Relaxed surfaces of MgCdZn2Te4 (I-42m)

Miller indices refer to the conventional cell with roughly a = 6.3 Å, c = 12.9 Å. A slab's termination, or an adsorbate's site, needn't be the most stable one. Unless it was free, the lattice is the bulk crystal's, which may come from another functional.

A (102) slab with S added as an adsorbate (Cd4Mg4STe16Zn8), relaxed in r2SCAN+rVV10 with the first 16 atoms held:
33
Lattice="6.2489 0 0 0 17.8067 0 0 0 21.2436" pbc="T T F"
Te 4.814 2.193 5.731
Te 4.855 11.11 5.716
Te 4.576 6.886 5.896
Te 4.595 15.765 5.896
Cd 5.918 4.575 6.6
Mg 5.923 13.475 6.573
Zn 5.922 0.047 6.655
Zn 5.928 8.955 6.662
Mg 3.28 2.301 8.02
Cd 3.295 11.203 8.031
Zn 3.278 6.79 8.162
Zn 3.281 15.687 8.153
Te 1.694 0.027 8.28
Te 1.66 8.914 8.338
Te 1.755 4.612 8.412
Te 1.71 13.536 8.386
Te 4.845 2.398 10.324
Te 4.807 6.741 10.329
Te 4.841 15.646 10.37
Zn 0.13 4.567 10.507
Te 4.839 11.324 10.464
Zn 0.157 13.483 10.596
Cd 0.24 0.139 10.715
Mg 0.164 9.026 10.741
Zn 2.819 11.337 12.095
Mg 2.814 15.751 12.2
Zn 3.209 2.369 12.323
Cd 2.84 6.754 12.286
Te 1.495 13.44 12.84
Te 1.772 0.352 13.039
Te 0.756 4.855 13.027
Te 1.715 9.189 13.024
S 3.122 4.306 13.508
